Relaxed crystal structures

PmI3 (P63/mmc), relaxed in r2SCAN+D4:
{"group": "P6_3/mmc", "cell": {"a": 10.786, "c": 4.096}, "sites": [["Pm", "2c", "1/3", "2/3", 0.25], ["I", "6h", 0.7926, 0.5852, 0.25]]}

ScCl3 (P63/mmc), relaxed in r2SCAN+D4:
{"group": "P6_3/mmc", "cell": {"a": 9.134, "c": 3.332}, "sites": [["Sc", "2c", "1/3", "2/3", 0.25], ["Cl", "6h", 0.785, 0.57, 0.25]]}

YCl3 (P63/mmc), relaxed in r2SCAN+D4:
{"group": "P6_3/mmc", "cell": {"a": 9.189, "c": 3.598}, "sites": [["Y", "2c", "1/3", "2/3", 0.25], ["Cl", "6h", 0.7897, 0.5794, 0.25]]}

LaF3 (P63/mmc), relaxed in r2SCAN+D4:
{"group": "P6_3/mmc", "cell": {"a": 5.294, "c": 4.188}, "sites": [["La", "2c", "1/3", "2/3", 0.25], ["F", "6h", 0.8207, 0.6414, 0.25]]}

BiF3 (P63/mmc), relaxed in r2SCAN+D4:
{"group": "P6_3/mmc", "cell": {"a": 5.279, "c": 4.005}, "sites": [["Bi", "2c", "1/3", "2/3", 0.25], ["F", "6h", 0.8204, 0.6408, 0.25]]}

BiCl3 (P63/mmc), relaxed in r2SCAN+D4:
{"group": "P6_3/mmc", "cell": {"a": 9.107, "c": 3.715}, "sites": [["Bi", "2c", "1/3", "2/3", 0.25], ["Cl", "6h", 0.7949, 0.5898, 0.25]]}

GaF3 (P63/mmc), relaxed in r2SCAN+D4:
{"group": "P6_3/mmc", "cell": {"a": 7.105, "c": 2.665}, "sites": [["Ga", "2c", "1/3", "2/3", 0.25], ["F", "6h", 0.7793, 0.5586, 0.25]]}
